Relaxed structures from a DFT study of interstitial H near the interface of amorphous SiO2 on amorphous InGaZnO4

They can include metastable forms and reference structures, such as a clean host or a free molecule. Learned potentials proposed many of the starting structures, and made any amorphous part.

A periodic cell (Ga40HIn40O300Si70Zn40, charge -1), relaxed in HSE06:
491
Lattice="11 11 0 -11 11 0 0 0 26.3236" pbc="T T T"
Si -1.691 10.073 0.098
Si 9.307 10.084 0.083
O -3.38 9.973 0.171
O 7.617 9.974 0.163
O -1.243 11.546 0.405
O 9.744 11.561 0.376
O -4.28 12.902 0.401
O 6.713 12.912 0.405
O 1.542 7.503 0.518
O -6.352 14.766 0.548
O 1.554 18.508 0.521
Zn -2.15 2.166 0.601
Zn 0.428 5.806 0.62
Zn -2.153 13.15 0.588
O 4.64 14.775 0.55
Zn 0.435 16.817 0.592
O 2.171 2.522 0.72
Ga -4.728 11.166 0.718
Ga 6.272 11.17 0.7
O 2.166 13.52 0.706
O -8.834 10.481 0.811
O 2.161 10.486 0.797
In -5.615 5.811 0.92
In 5.383 5.804 0.909
O -1.48 6.058 1.004
O -1.47 17.058 0.986
O -4.352 7.458 1.113
O 6.653 7.451 1.095
O -1.02 9.037 1.176
O -1.013 20.057 1.161
In -2.395 7.596 1.904
Ga 0.909 8.694 1.942
In -2.382 18.607 1.872
Ga 0.931 19.721 1.936
Zn 2.975 3.89 1.997
Zn 2.987 14.89 1.978
O -1.964 3.247 2.182
O 1.038 4.742 2.215
In -9.094 12.021 2.201
In 1.892 12.021 2.179
O -1.957 14.225 2.171
O 1.043 15.741 2.187
O -4.966 10.775 2.469
O 6.025 10.794 2.455
O 4.306 5.414 2.663
Zn 4.589 9.399 2.713
O 4.315 16.421 2.676
O 2.692 8.467 2.841
Zn -6.4 9.397 2.765
Ga -0.326 3.616 2.886
O -8.3 8.476 2.861
Ga -0.325 14.62 2.863
O -0.038 7.462 3.109
O -10.259 10.262 3.111
O 0.729 10.255 3.102
O -0.045 18.484 3.081
O -5.02 13.834 3.173
O 5.977 13.863 3.18
O 0.403 1.992 3.277
O 3.493 10.947 3.329
O 0.427 13.011 3.295
O -7.502 10.946 3.363
O -7.906 13.535 3.436
O 3.106 13.536 3.422
Zn -3.151 13.511 3.474
Zn 7.837 13.504 3.463
O 8.152 8.57 3.635
O -2.839 8.548 3.679
Zn 3.644 6.994 3.756
Zn 7.389 10.316 3.832
Ga -5.447 15.512 3.777
Ga 5.545 15.529 3.811
Zn 3.654 18.006 3.767
Zn -3.604 10.299 3.851
O -3.986 16.621 3.903
Zn 0.789 16.911 3.911
O -3.991 5.63 3.953
Zn 0.788 5.883 3.979
In -5.981 12.214 4.029
In 5.008 12.226 3.992
O 5.124 8.226 4.227
Ga -8.787 9.881 4.183
Ga 2.22 9.873 4.151
O -2.456 11.84 4.225
O 8.527 11.851 4.218
O -5.872 8.221 4.284
O -0.649 4.508 4.526
O -0.664 15.542 4.487
In -0.378 11.618 4.634
In -0.393 0.64 4.651
Zn 6.827 7.415 4.822
In -1.039 8.161 4.794
In -1.06 19.174 4.766
Zn -4.174 7.411 4.899
O 2.402 17.151 4.939
O 2.426 6.144 4.977
O 6.136 10.915 5.239
Ga -8.467 13.226 5.185
Ga 2.525 13.208 5.156
O -4.847 10.885 5.253
In -2.58 4.93 5.378
O -9.297 11.58 5.398
O 1.72 11.554 5.376
O -6.219 15.572 5.434
In -2.614 15.975 5.401
O 4.735 15.587 5.462
O -3.682 14.171 5.554
O 7.265 14.175 5.594
O 2.628 9.028 5.692
O -8.359 9.05 5.728
O -0.459 9.848 5.718
O -0.448 20.846 5.69
O -2.392 6.951 5.848
O -2.421 17.985 5.811
Zn 5.039 9.347 5.935
O -6.781 12.869 5.889
O 4.218 12.882 5.878
Zn -5.994 9.368 5.99
O 0.219 7.019 6.131
O 0.191 18.052 6.115
O 1.851 3.611 6.211
O 1.838 14.574 6.218
O -0.95 1.843 6.311
Ga 3.194 4.941 6.331
In -3.072 12.267 6.344
O -0.887 12.86 6.29
Zn -0.146 14.662 6.309
Ga 3.118 15.988 6.291
In 7.886 12.247 6.352
Zn -0.134 3.612 6.478
Ga 1.956 7.51 6.505
Ga 1.892 18.572 6.538
Ga 5.622 14.539 6.744
Ga -5.302 14.554 6.744
O 6.199 7.976 6.886
O -4.799 7.985 6.954
In 1.978 10.462 7.243
O -1.6 4.792 7.297
In -9.012 10.563 7.285
O -1.523 15.808 7.277
O 3.258 6.463 7.382
O 8.144 10.469 7.387
O 2.991 17.399 7.446
Ga -1.028 6.651 7.499
O 4.23 10.156 7.544
O -2.839 10.545 7.454
Ga -0.969 17.634 7.52
Zn -0.986 9.841 7.593
O -6.805 10.255 7.573
Ga 4.461 11.977 7.614
O -4.857 12.828 7.57
O 6.071 12.851 7.597
O -4.342 15.973 7.609
Zn -0.989 20.807 7.554
O -4.449 4.918 7.701
Ga -6.565 12.105 7.69
Ga 7.5 8.808 7.879
Ga -3.504 8.888 7.883
O -6.843 14.859 7.877
O 3.95 14.898 7.895
Zn 5.388 6.615 8.1
O 2.708 12.26 8.147
O 1.645 8.569 8.178
O -8.331 12.416 8.19
O 1.61 19.65 8.193
O -1.824 8.16 8.25
Zn -0.634 12.654 8.322
O -1.799 19.115 8.258
Zn -0.736 1.585 8.383
Zn -5.309 6.646 8.396
O 0.311 10.959 8.443
O 8.397 13.2 8.435
O -2.503 13.258 8.416
O -10.731 10.941 8.451
Ga 2.381 14.011 8.479
Ga 2.33 3.205 8.591
Ga -3.058 4.024 8.602
Ga -3.033 15.062 8.604
O 0.353 3.16 8.731
O 0.556 14.252 8.743
H 2.085 4.785 8.767
O 0.24 6.237 8.831
O 0.377 17.171 8.797
In 2.289 6.848 9.384
Ga -4.185 12.494 9.357
Ga 6.744 12.498 9.402
In 2.298 17.986 9.404
O 4.363 7.619 9.5
O -6.649 7.663 9.504
Ga -0.232 4.666 9.63
O -4.185 9.144 9.587
O 6.831 9.146 9.573
In 4.723 9.604 9.68
In -6.278 9.66 9.668
O 4.987 11.705 9.673
O -5.983 11.755 9.664
Ga -0.207 15.681 9.661
Zn -6.139 15.128 9.85
Zn 4.804 15.103 9.814
O -4.349 14.306 9.911
O 6.582 14.312 9.937
O -2.032 15.883 9.935
O -2.077 4.842 9.951
Zn 0.933 9.58 9.977
Zn 0.899 20.638 9.988
O -7.813 14.023 10.336
O 3.113 14.005 10.262
O -4.7 6.158 10.433
O -4.69 17.063 10.516
O 3.535 5.583 10.645
O 3.499 16.566 10.568
O -8.145 10.133 10.744
O 2.852 10.106 10.745
O -0.686 10.31 10.846
O -3.33 11.714 10.786
O 7.625 11.737 10.825
In -2.658 9.687 10.868
In 8.316 9.729 10.87
O 10.287 10.344 10.871
In -7.833 12.127 11.025
In 3.168 12.101 11.017
O 1.411 7.948 11.082
O 1.388 18.996 11.104
Ga -3.067 5.825 11.214
Ga -3.049 16.805 11.249
O 0.533 4.942 11.308
Ga -6.213 6.744 11.317
Ga 4.829 6.747 11.322
O 0.541 15.953 11.33
O -1.212 13.464 11.442
O -1.237 2.466 11.477
Zn 2.386 4.306 11.543
Zn 2.377 15.282 11.529
O -2.009 7.249 11.667
O -1.987 18.227 11.699
Ga -0.39 11.856 11.846
In -3.244 13.626 11.788
In 7.742 13.659 11.803
Ga -0.4 0.874 11.887
O 1.294 1.564 12.02
O 1.302 12.551 11.999
O -6.258 8.476 12.084
O 4.762 8.485 12.074
In 0.137 6.875 12.328
O -5.245 13.476 12.362
O 5.737 13.488 12.371
In 0.136 17.889 12.356
Zn -0.412 3.811 12.612
O -3.403 4.627 12.578
Zn -0.446 14.816 12.614
O -3.327 15.576 12.606
In -8.298 8.905 12.73
In 2.705 8.872 12.716
O -3.426 9.474 12.782
O 7.574 9.48 12.788
O 4.601 5.703 13.129
O -7.365 12.125 13.098
O 3.631 12.125 13.085
O 4.582 16.703 13.076
O 2.208 6.841 13.399
O -1.043 11.007 13.415
O 2.205 17.845 13.389
O 2.474 4.167 13.483
Zn -2.48 7.894 13.508
Ga -5.236 9.189 13.529
Ga 5.768 9.188 13.534
O 9.946 11.017 13.45
O 2.483 15.159 13.461
Zn -2.478 18.904 13.515
Si -5.85 12.53 13.558
Si 5.141 12.531 13.562
O -0.74 5.472 13.653
O -0.587 8.349 13.695
O -5.045 11.118 13.684
O 5.95 11.123 13.69
Zn -3.063 11.176 13.736
Zn 7.928 11.191 13.743
O -0.723 16.469 13.668
O -0.587 19.359 13.725
O -9.617 10.096 13.779
O 1.39 10.08 13.765
Si 3.146 5.615 13.919
In -5 15.219 13.888
In 5.973 15.22 13.895
Si 3.136 16.614 13.897
In 1.94 2.075 14.01
O -2.74 13.06 14.013
In 1.929 13.055 13.998
O 8.247 13.083 14.017
Si -0.145 9.835 14.149
O -0.115 13.667 14.148
O -0.117 2.673 14.161
Si -0.147 20.845 14.175
O -4.301 7.782 14.42
O 6.71 7.785 14.43
O -6.896 9.212 14.531
O 4.109 9.203 14.529
O -5.838 13.54 14.789
O 5.142 13.539 14.795
Si -1.512 2.529 14.981
Si -1.504 13.518 14.976
Si -1.219 5.431 15.193
Si -1.217 16.423 15.201
O -2.317 6.622 15.424
O -2.312 17.613 15.437
O -1.888 4.006 15.546
O -4.634 5.319 15.517
O 3.416 5.646 15.515
O -1.88 14.993 15.546
O -4.622 16.311 15.521
O 3.433 16.634 15.488
Si -3.959 6.732 15.625
Si -3.955 17.726 15.632
O -0.631 9.986 15.707
O -0.618 20.998 15.737
O -8.873 12.992 15.984
O 2.129 12.984 15.971
O 0.057 5.664 16.141
Si -6.917 9.688 16.091
Si 4.084 9.678 16.088
O 0.062 16.658 16.144
O -1.257 1.527 16.221
O -1.239 12.516 16.213
O -5.603 10.602 16.299
O 5.396 10.595 16.299
O -8.231 10.5 16.531
O 2.77 10.494 16.525
O -3.085 10.767 16.495
O 7.912 10.763 16.496
Si -1.475 10.982 16.654
Si 9.52 10.993 16.666
Si 3.604 5.12 17.032
Si 3.614 16.12 17.015
O -4.308 7.393 17.055
O 6.689 7.384 17.062
O 4.26 8.447 17.104
O -6.739 8.455 17.104
Si 2.493 11.981 17.142
O -6.602 14.737 17.084
O 4.407 14.738 17.076
Si -8.51 11.986 17.151
Si -4.471 11.19 17.26
Si 6.526 11.186 17.26
O -4.673 12.786 17.42
O 6.328 12.784 17.416
Si 0.589 5.508 17.641
O 2.121 15.966 17.645
Si 0.599 16.505 17.64
O 2.109 4.964 17.661
Si -5.701 7.494 17.873
Si 5.295 7.487 17.879
Si -6.029 13.523 17.949
Si 4.973 13.522 17.944
O 4.48 6.106 17.98
O -7.198 12.41 18.02
O 3.804 12.411 18.01
O 4.486 17.11 17.961
O -1.044 10.74 18.182
O 9.942 10.754 18.197
O -9.709 11.912 18.233
O 1.297 11.909 18.227
O 0.55 6.997 18.286
O 0.561 17.995 18.284
O -0.394 4.541 18.498
O -0.379 15.536 18.497
O -4.519 10.535 18.74
O 6.474 10.536 18.74
Si -0.054 11.692 19.045
Si -0.06 0.7 19.055
O -0.897 2.063 19.289
O -5.236 8.073 19.323
O 5.759 8.074 19.327
O -0.891 13.056 19.278
O -5.647 14.084 19.427
O 5.351 14.085 19.422
O 2.587 8.113 19.595
O 2.597 19.109 19.596
Si 1.147 7.383 19.719
Si 1.155 18.382 19.717
Si -0.646 3.573 19.763
Si -0.641 14.564 19.757
Si -5.12 9.598 19.897
Si 5.872 9.599 19.898
O -6.648 9.951 20.321
O 4.344 9.95 20.321
O 3.124 4.002 20.46
O 0.164 8.393 20.507
O -10.716 11.029 20.474
O 0.286 11.024 20.466
O 3.123 14.997 20.463
O 0.172 19.395 20.501
O 1.35 6.03 20.564
O 1.353 17.027 20.56
O 0.657 3.523 20.702
O -1.884 4.097 20.688
O 0.658 14.518 20.704
Si -6.295 14.837 20.678
Si 4.706 14.838 20.675
O -1.886 15.085 20.674
O 5.268 5.345 20.874
Si -7.664 8.822 20.853
Si 3.329 8.82 20.853
O 5.265 16.348 20.869
Si 1.778 4.582 21.102
Si 1.777 15.579 21.102
O -4.267 9.773 21.248
O 6.725 9.778 21.247
Si 0.615 9.718 21.336
Si 0.619 20.719 21.334
O 4.046 7.649 21.727
O -6.947 7.653 21.73
O -8.809 9.578 21.705
O 2.186 9.575 21.709
O -6.031 13.992 22.027
O 4.977 13.995 22.024
Si -5.985 6.402 22.066
Si 5.013 6.402 22.067
Si -2.174 3.966 22.272
Si -2.18 14.959 22.259
O -4.523 6.955 22.418
O 6.472 6.962 22.417
O -3.456 14.02 22.523
O 7.55 14.026 22.535
O 1.916 4.745 22.694
O -0.163 9.806 22.727
O 1.912 15.748 22.694
O -0.158 20.797 22.726
O -2.1 8.037 22.835
Si -4.232 10.357 22.773
Si 6.769 10.361 22.771
O -2.1 19.033 22.824
O -4.913 11.82 22.876
O 6.092 11.826 22.883
O -0.843 3.438 23.014
O -2.464 5.414 22.986
Si -4.883 13.418 22.995
Si 6.121 13.424 22.999
O -0.85 14.431 23.002
O -2.468 16.41 22.967
O -2.651 10.601 23.083
O 8.352 10.6 23.07
Si -3.145 6.879 23.21
Si -3.145 17.875 23.2
O 4.367 5.575 23.329
O 4.366 16.575 23.325
Si -1.561 9.466 23.408
Si 9.438 9.462 23.398
O -4.881 9.348 23.827
O 6.119 9.355 23.826
Si 2.917 5.082 23.898
Si 2.916 16.084 23.896
O -5.21 13.881 24.513
O 5.785 13.89 24.515
Si -0.438 3.47 24.585
Si -0.439 14.464 24.571
O 2.364 6.37 24.725
O 2.367 17.37 24.728
O 0.731 2.389 24.832
O 2.963 3.72 24.784
O -3.416 6.916 24.816
O 0.733 13.384 24.815
O 2.964 14.719 24.778
O -3.411 17.909 24.805
O -1.314 9.407 24.992
O -1.322 20.404 24.983
O -8.173 9.108 25.073
O 2.822 9.104 25.069
O -8.022 11.949 25.094
O 2.982 11.948 25.081
O -0.117 4.959 25.182
O -0.117 15.955 25.163
O -1.869 3.201 25.335
O -1.864 14.191 25.328
Si 2.244 2.391 25.428
Si 2.244 13.388 25.415
In -4.81 8.46 25.63
In 6.191 8.454 25.621
In -2.305 16.276 25.645
In -2.305 5.285 25.654
Si 2.743 7.6 25.711
Si 2.751 18.603 25.71
Si -7.831 10.508 25.872
Si 3.166 10.507 25.862
Si -5.048 14.219 26.085
Si 5.946 14.228 26.087
O -6.697 7.302 26.186
O 4.295 7.302 26.189
O -4.134 4.568 26.312
O -6.223 10.335 26.297
O 4.772 10.331 26.295
O -4.128 15.56 26.306
